Relaxed structures from a DFT study of the reaction SiCl4(g) → SiCl3* + Cl* (dissociative adsorption) at two top atoms that surface each other across a trough (bare Si and bare Si) on otherwise H-covered Si(110)

They can include metastable forms and reference structures, such as a clean host or a free molecule. Learned potentials proposed many of the starting structures, and made any amorphous part.

A slab (Cl4H22Si61), relaxed in r2SCAN+rVV10 with the first 24 atoms held:
87
Lattice="11.5311 0 0 0 10.8716 0 0 0 27.5" pbc="T T F"
H 0 0.499 6
H 3.844 0.499 6
H 7.687 0.499 6
H 1.922 3.578 6
H 5.766 3.578 6
H 9.609 3.578 6
H 0 5.934 6
H 3.844 5.934 6
H 7.687 5.934 6
H 1.922 9.014 6
H 5.766 9.014 6
H 9.609 9.014 6
Si 0 1.359 7.217
Si 3.844 1.359 7.217
Si 7.687 1.359 7.217
Si 1.922 2.718 7.217
Si 5.766 2.718 7.217
Si 9.609 2.718 7.217
Si 0 6.795 7.217
Si 3.844 6.795 7.217
Si 7.687 6.795 7.217
Si 1.922 8.154 7.217
Si 5.766 8.154 7.217
Si 9.609 8.154 7.217
Si 3.845 0 9.132
Si 7.687 0.001 9.134
Si 1.924 4.077 9.13
Si 5.766 4.078 9.125
Si 9.608 4.079 9.128
Si 0 5.432 9.128
Si 3.845 5.434 9.124
Si 7.687 5.436 9.13
Si 1.923 9.513 9.132
Si 5.766 9.513 9.135
Si 9.609 9.514 9.13
Si 0 10.87 9.129
Si 0 1.361 11.045
Si 1.923 2.717 11.049
Si 5.767 2.721 11.045
Si 9.61 2.72 11.045
Si 0 6.792 11.046
Si 3.845 6.793 11.044
Si 1.922 8.147 11.049
Si 9.61 8.152 11.047
Si 3.846 1.359 11.054
Si 7.688 1.363 11.053
Si 7.687 6.795 11.05
Si 5.766 8.155 11.059
Si 7.695 0.009 12.978
Si 11.53 0.001 12.964
Si 1.92 4.073 12.97
Si 5.769 4.08 12.971
Si 9.61 4.077 12.965
Si 0.001 5.436 12.967
Si 3.844 5.426 12.965
Si 7.69 5.438 12.971
Si 1.918 9.509 12.966
Si 5.772 9.521 12.98
Si 9.611 9.511 12.967
Si 3.841 10.867 12.973
Si 5.763 2.681 14.832
Si 3.846 6.835 14.818
Si 0.002 1.365 14.875
Si 3.84 1.371 14.885
Si 7.692 1.381 14.9
Si 1.919 2.712 14.884
Si 9.619 2.717 14.879
Si 7.691 6.797 14.886
Si 11.528 6.799 14.882
Si 1.919 8.14 14.886
Si 5.771 8.14 14.893
Si 9.61 8.146 14.88
H 3.842 0.483 16.085
H 7.683 0.508 16.112
H 11.529 0.489 16.087
H 1.913 3.591 16.094
H 9.651 3.607 16.077
H 7.693 5.917 16.094
H 11.524 5.923 16.093
H 1.934 9.014 16.098
H 5.754 9.01 16.109
H 9.612 9.021 16.093
Cl 4.563 4.667 18.017
Cl 7.697 3.682 18.403
Cl 5.25 1.495 18.663
Si 5.79 3.411 19.022
Cl 5.661 3.787 21.005
